Relaxed structures: Pbam PbZrO3(011) on P42/mnm TiO2(100)

1 cell of PbZrO3(011) on 6 of TiO2(100), with [100] along [001]; the film is strained by +0.6% and −4.2% in the plane and +1.9% along its normal. The learned potential PET-MAD placed the film on the substrate, for up to three pairs of terminations. DFT then relaxed up to 6 Å on each side of the interface, with the rest of the substrate held and the rest of the film rigid, and the same atoms of each slab alone.

The interface (168 O, 24 Pb, 48 Ti and 24 Zr atoms), relaxed in r2SCAN+rVV10:
264
Lattice="5.9148 0 0 0 13.7624 0 0 0 53.76" pbc="T T F"
O 2.956 1.715 6.927
O 5.913 1.715 6.927
O 2.956 6.302 6.927
O 5.913 6.302 6.927
O 2.956 10.89 6.927
O 5.913 10.89 6.927
Ti 1.475 2.211 7.902
Ti 4.433 2.211 7.902
Ti 1.475 6.798 7.902
Ti 4.433 6.798 7.902
Ti 1.475 11.386 7.902
Ti 4.433 11.386 7.902
O 0.003 3.413 8.684
O 2.96 3.413 8.684
O 0.003 8 8.684
O 2.96 8 8.684
O 0.003 12.588 8.684
O 2.96 12.588 8.684
O 1.48 1.005 9.271
O 4.437 1.005 9.271
O 1.48 5.592 9.271
O 4.437 5.592 9.271
O 1.48 10.18 9.271
O 4.437 10.18 9.271
Ti 2.948 4.555 10.144
Ti 5.905 4.555 10.144
Ti 2.948 9.142 10.144
Ti 5.905 9.142 10.144
Ti 2.948 13.73 10.144
Ti 5.905 13.73 10.144
O 1.478 3.74 11.039
O 4.436 3.74 11.039
O 1.478 8.327 11.039
O 4.436 8.327 11.039
O 1.478 12.915 11.039
O 4.436 12.915 11.039
O 0.001 1.45 11.553
O 2.958 1.45 11.553
O 0.001 6.037 11.553
O 2.958 6.037 11.553
O 0.001 10.625 11.553
O 2.958 10.625 11.553
Ti 1.479 2.294 12.458
Ti 4.436 2.294 12.458
Ti 1.479 6.881 12.458
Ti 4.436 6.881 12.458
Ti 1.479 11.469 12.458
Ti 4.436 11.469 12.458
O 0 3.192 13.355
O 2.957 3.192 13.355
O 0 7.779 13.355
O 2.957 7.779 13.355
O 0 12.367 13.355
O 2.957 12.367 13.355
O 1.479 0.898 13.853
O 4.436 0.898 13.853
O 1.479 5.485 13.853
O 4.436 5.485 13.853
O 1.479 10.073 13.853
O 4.436 10.073 13.853
Ti 0 0 14.751
Ti 2.957 0 14.751
Ti 0 4.588 14.751
Ti 2.957 4.588 14.751
Ti 0 9.175 14.751
Ti 2.957 9.175 14.751
O 1.479 3.689 15.649
O 4.436 3.689 15.649
O 1.479 8.277 15.649
O 4.436 8.277 15.649
O 1.479 12.864 15.649
O 4.436 12.864 15.649
O 0 1.396 16.147
O 2.957 1.396 16.147
O 0 5.983 16.147
O 2.957 5.983 16.147
O 0 10.571 16.147
O 2.957 10.571 16.147
Ti 1.479 2.294 17.045
Ti 4.436 2.294 17.045
Ti 1.479 6.881 17.045
Ti 4.436 6.881 17.045
Ti 1.479 11.469 17.045
Ti 4.436 11.469 17.045
O 0 3.192 17.943
O 2.957 3.192 17.943
O 0 7.779 17.943
O 2.957 7.779 17.943
O 0 12.367 17.943
O 2.957 12.367 17.943
O 1.479 0.898 18.441
O 4.436 0.898 18.441
O 1.479 5.485 18.441
O 4.436 5.485 18.441
O 1.479 10.073 18.441
O 4.436 10.073 18.441
Ti 0 0 19.339
Ti 2.957 0 19.339
Ti 0 4.588 19.339
Ti 2.957 4.588 19.339
Ti 0 9.175 19.339
Ti 2.957 9.175 19.339
O 1.478 3.709 20.225
O 4.436 3.721 20.227
O 4.432 8.278 20.248
O 1.478 12.892 20.225
O 4.435 12.897 20.224
O 1.475 8.284 20.256
O -0.001 1.446 20.715
O 2.957 1.426 20.735
O 2.956 10.55 20.745
O 5.912 10.579 20.702
O 0.018 5.994 20.787
O 2.932 5.97 20.831
Ti 1.473 2.249 21.59
Ti 4.439 2.244 21.618
Ti 1.421 6.871 21.616
Ti 4.422 11.433 21.638
Ti 1.521 11.469 21.648
Ti 4.308 6.975 21.743
O 0.004 12.435 22.42
O 0.001 3.288 22.54
O 2.953 3.281 22.459
O 2.952 12.368 22.473
O 2.961 7.858 22.566
O 5.895 7.794 22.653
O 1.452 1.082 23.026
O 4.476 1.079 23.023
O 1.353 10.175 23.087
O 4.545 10.163 23.063
O 1.431 5.64 23.189
O 4.446 5.613 23.173
Ti 2.937 4.556 23.719
Ti 0.005 13.599 23.818
Ti 0.008 4.431 23.939
Ti 0.017 8.998 24.02
Ti 2.948 9.604 23.985
Ti 2.923 0.215 24.058
O 4.45 13.007 24.694
O 1.46 13.06 24.736
O 1.524 3.904 24.892
O 4.333 3.919 24.933
O 1.535 8.548 25.04
O 4.442 8.686 25.137
O 2.947 10.791 25.276
O 3.051 1.357 25.485
Pb 2.451 6.473 26.243
Zr 3.413 2.971 26.715
Zr 3.345 9.665 26.921
Pb 3.56 13.103 26.966
O 0.479 6.455 27.098
O 5.822 13.335 27.129
O 5.125 3.536 27.507
O 2.175 4.188 27.615
O 4.88 10.444 27.8
O 1.867 10.566 27.943
O 3.098 7.921 27.986
O 3.232 1.557 28.308
Pb 0.561 1.479 28.36
Zr 0.311 4.963 28.453
Zr 0.386 11.933 28.49
Pb 0.414 8.455 28.619
O 4.459 12.801 29.297
O 1.563 13.283 29.435
O 4.807 5.924 29.566
O 1.814 5.931 29.727
O 0.649 3.527 29.996
Zr 3.299 7.274 30.148
Zr 3.341 0.479 30.181
Pb 3 3.946 30.19
Pb 3.563 10.861 30.309
O 0.183 11.015 30.397
O 4.857 8.566 30.643
O 1.835 8.591 30.797
O 4.885 1.406 31.102
O 1.919 1.421 31.391
O 3.153 12.783 31.716
Pb 0.117 6.166 31.828
Zr 0.307 2.742 31.88
Zr 0.392 9.623 31.872
Pb 0.616 13.08 31.913
O 3.595 6.487 32.081
O 1.998 3.975 32.432
O 4.955 4.161 32.613
O 4.615 10.536 32.864
O 1.655 10.726 33.037
O 0.056 8.21 33.394
Pb 3.044 1.611 33.56
Zr 3.262 5.073 33.602
Pb 3.538 8.531 33.647
Zr 3.349 11.953 33.594
O 0.49 1.942 33.808
O 1.813 13.32 34.121
O 4.778 13.225 34.295
O 1.812 6.106 34.608
O 4.76 6.029 34.782
O 3.455 3.636 35.095
Zr 0.304 0.506 35.301
Pb 0.083 3.968 35.336
Zr 0.39 7.387 35.308
Pb 0.582 10.81 35.261
O 3.01 11.127 35.507
O 4.617 8.623 35.862
O 1.66 8.799 36.042
O 1.99 1.423 36.294
O 4.951 1.6 36.469
O 0.641 12.853 36.822
Zr 3.263 2.835 37.021
Pb 3.572 6.258 36.994
Zr 3.35 9.717 37.03
Pb 3.076 13.178 37.073
O 0.196 6.583 37.234
O 4.799 4.201 37.548
O 1.833 4.108 37.723
O 4.787 10.763 38.038
O 1.842 10.665 38.209
O 3.161 8.283 38.526
Pb 0.117 1.692 38.685
Zr 0.392 5.149 38.728
Zr 0.307 12.031 38.736
Pb 0.616 8.605 38.77
O 3.595 2.012 38.937
O 1.998 13.263 39.288
O 4.955 13.449 39.469
O 4.615 6.062 39.72
O 1.655 6.251 39.894
O 0.056 3.736 40.251
Pb 3.044 10.899 40.416
Zr 3.262 0.599 40.458
Pb 3.538 4.057 40.503
Zr 3.349 7.478 40.451
O 0.49 11.23 40.664
O 1.733 8.792 40.871
O 4.702 8.803 41.289
O 1.849 1.672 41.495
O 4.79 1.55 41.559
Pb 0.601 6.31 42.007
O 3.543 12.927 41.969
Pb 0.045 13.136 42.061
Zr 0.339 2.929 42.158
Zr 0.364 9.806 42.182
O 2.997 6.625 42.34
O 4.478 3.991 42.716
O 1.591 4.382 42.816
O 2.262 10.572 42.845
O 5.221 11.064 43.355
Pb 3.413 1.838 43.715
O 0.764 8.414 43.696
Pb 3.232 8.723 43.895
Zr 3.307 12.017 43.934
Zr 3.272 5.198 43.977
O 0.244 2.131 44.143
O 1.706 13.133 44.457
O 4.968 6.038 44.713
O 4.511 13.49 44.85
O 2.932 3.606 45.202
O 2.15 6.426 45.242
Zr 0.361 0.515 45.301
Zr 0.395 7.306 45.308
O 3.459 10.657 45.431
Pb 0.924 3.598 46.128
Pb 5.53 10.758 46.125
O 5.729 8.682 46.556
O 0.832 1.524 46.871

The strained slab of Pbam PbZrO3(011) alone (72 O, 24 Pb and 24 Zr atoms), relaxed in r2SCAN+rVV10:
120
Lattice="5.9148 0 0 0 13.7624 0 0 0 34.56" pbc="T T F"
O 2.761 8.669 6.582
O 3.838 1.49 6.924
Pb 4.021 13.172 7.342
Pb 2.717 6.604 7.364
O 0.184 13.3 8.012
Zr 3.227 2.888 8.126
Zr 3.254 9.691 8.129
O 1.47 3.772 8.205
O 0.694 6.601 8.254
O 5.019 10.481 8.585
O 4.559 4.136 8.778
O 1.902 10.787 9.025
O 3.385 8.072 9.289
Zr 0.35 5.006 9.468
Zr 0.317 11.946 9.509
Pb 0.381 1.495 9.582
O 2.843 1.792 9.744
Pb 0.205 8.379 9.744
O 4.303 12.904 10.055
O 2.039 5.811 10.616
O 1.363 13.377 10.607
O 5.056 6.201 10.729
O 0.632 3.568 11.095
Zr 3.256 0.392 11.256
Zr 3.282 7.266 11.284
Pb 3.034 3.885 11.43
Pb 3.565 10.823 11.38
O 0.062 11.039 11.469
O 1.75 8.52 11.92
O 4.735 8.652 11.881
O 4.851 1.39 12.131
O 1.893 1.408 12.566
O 3.159 12.722 12.777
Pb 0.083 6.151 12.941
Zr 0.272 2.727 12.993
Zr 0.357 9.608 12.985
Pb 0.581 13.064 13.026
O 3.56 6.471 13.193
O 1.963 3.959 13.544
O 4.92 4.146 13.726
O 4.58 10.521 13.977
O 1.62 10.71 14.15
O 0.021 8.195 14.507
Pb 3.009 1.596 14.672
Zr 3.227 5.058 14.714
Zr 3.314 11.937 14.707
Pb 3.503 8.516 14.759
O 0.455 1.926 14.92
O 1.778 13.305 15.233
O 4.743 13.21 15.408
O 1.777 6.091 15.721
O 4.725 6.014 15.895
O 3.42 3.621 16.208
Zr 0.269 0.491 16.414
Pb 0.048 3.953 16.449
Zr 0.355 7.371 16.42
Pb 0.547 10.795 16.374
O 2.975 11.111 16.62
O 4.582 8.607 16.974
O 1.625 8.783 17.154
O 1.955 1.407 17.407
O 4.916 1.584 17.582
O 0.607 12.838 17.934
Zr 3.228 2.82 18.134
Pb 3.537 6.243 18.107
Zr 3.315 9.701 18.142
Pb 3.041 13.162 18.186
O 0.161 6.567 18.347
O 4.764 4.186 18.661
O 1.798 4.092 18.836
O 4.752 10.747 19.151
O 1.807 10.65 19.322
O 3.126 8.267 19.638
Pb 0.083 1.676 19.797
Zr 0.357 5.133 19.841
Zr 0.272 12.015 19.849
Pb 0.581 8.59 19.883
O 3.56 1.997 20.05
O 1.963 13.247 20.401
O 4.92 13.434 20.582
O 4.58 6.046 20.833
O 1.62 6.236 21.006
O 0.021 3.721 21.363
Pb 3.009 10.884 21.529
Zr 3.227 0.583 21.571
Pb 3.503 4.041 21.616
Zr 3.314 7.463 21.563
O 0.455 11.214 21.777
O 1.698 8.777 21.984
O 4.667 8.788 22.402
O 1.814 1.656 22.608
O 4.755 1.535 22.672
Pb 0.566 6.295 23.12
O 3.508 12.911 23.082
Pb 0.01 13.12 23.174
Zr 0.304 2.914 23.271
Zr 0.329 9.79 23.295
O 2.962 6.609 23.452
O 4.443 3.976 23.829
O 1.556 4.367 23.929
O 2.227 10.557 23.958
O 5.186 11.048 24.467
Pb 3.378 1.823 24.828
O 0.729 8.398 24.809
Pb 3.197 8.708 25.008
Zr 3.272 12.002 25.047
Zr 3.237 5.183 25.09
O 0.209 2.116 25.256
O 1.671 13.118 25.57
O 4.933 6.023 25.826
O 4.476 13.475 25.963
O 2.897 3.591 26.315
Zr 0.326 0.5 26.413
O 2.115 6.411 26.355
Zr 0.36 7.291 26.421
O 3.424 10.642 26.544
Pb 0.889 3.582 27.241
Pb 5.495 10.743 27.238
O 5.694 8.666 27.669
O 0.797 1.508 27.983
